Relaxed point defects in CrTlTe2 (R-3m)

Each is one defect in a periodic cell, named by the atoms that it adds and removes. Nearby atoms may have rearranged, and its site needn't be the most stable one. Unless it was free, the lattice is the bulk crystal's, which may come from another functional.

One interstitial H atom (Cr8HTe16Tl8, net moment 25.5 μB), relaxed in r2SCAN+rVV10 with the lattice free:
33
Lattice="4.0993 7.1007 -0.0001 4.1494 -7.1298 -0.0285 0.1378 -23.7487 -15.5243" pbc="T T T"
Te 6.382 -22.598 -14.163
Te 4.289 -26.123 -14.11
Te 2.215 -22.554 -14.095
Te 4.261 -19.01 -14.094
Tl 4.422 -21.467 -11.858
Tl 2.186 -17.775 -11.717
Tl 6.296 -17.815 -11.671
Tl 4.207 -14.276 -11.718
Te 6.561 -13.233 -9.46
Te 4.199 -16.604 -9.239
Te 2.12 -13.026 -9.222
Te 4.159 -9.493 -9.221
H 5.067 -12.37 -9.089
Cr 2.14 -15.416 -7.783
Cr 0.08 -11.837 -7.739
Cr 2.111 -8.317 -7.739
Cr 4.002 -11.758 -7.649
Te 4.207 -14.198 -6.37
Te 6.218 -10.714 -6.369
Te 4.191 -7.131 -6.29
Te 1.993 -10.596 -6.19
Tl 4.177 -9.492 -3.905
Tl 2.094 -5.92 -3.919
Tl 6.228 -5.939 -3.905
Tl 4.064 -2.324 -3.886
Te 4.155 -4.738 -1.517
Te 2.072 -1.174 -1.483
Te 6.199 -1.196 -1.518
Te 4.126 2.374 -1.478
Cr 4.179 -7.125 -0.083
Cr 6.212 -3.564 -0.055
Cr 2.094 -3.55 -0.046
Cr 4.14 -0.004 -0.046
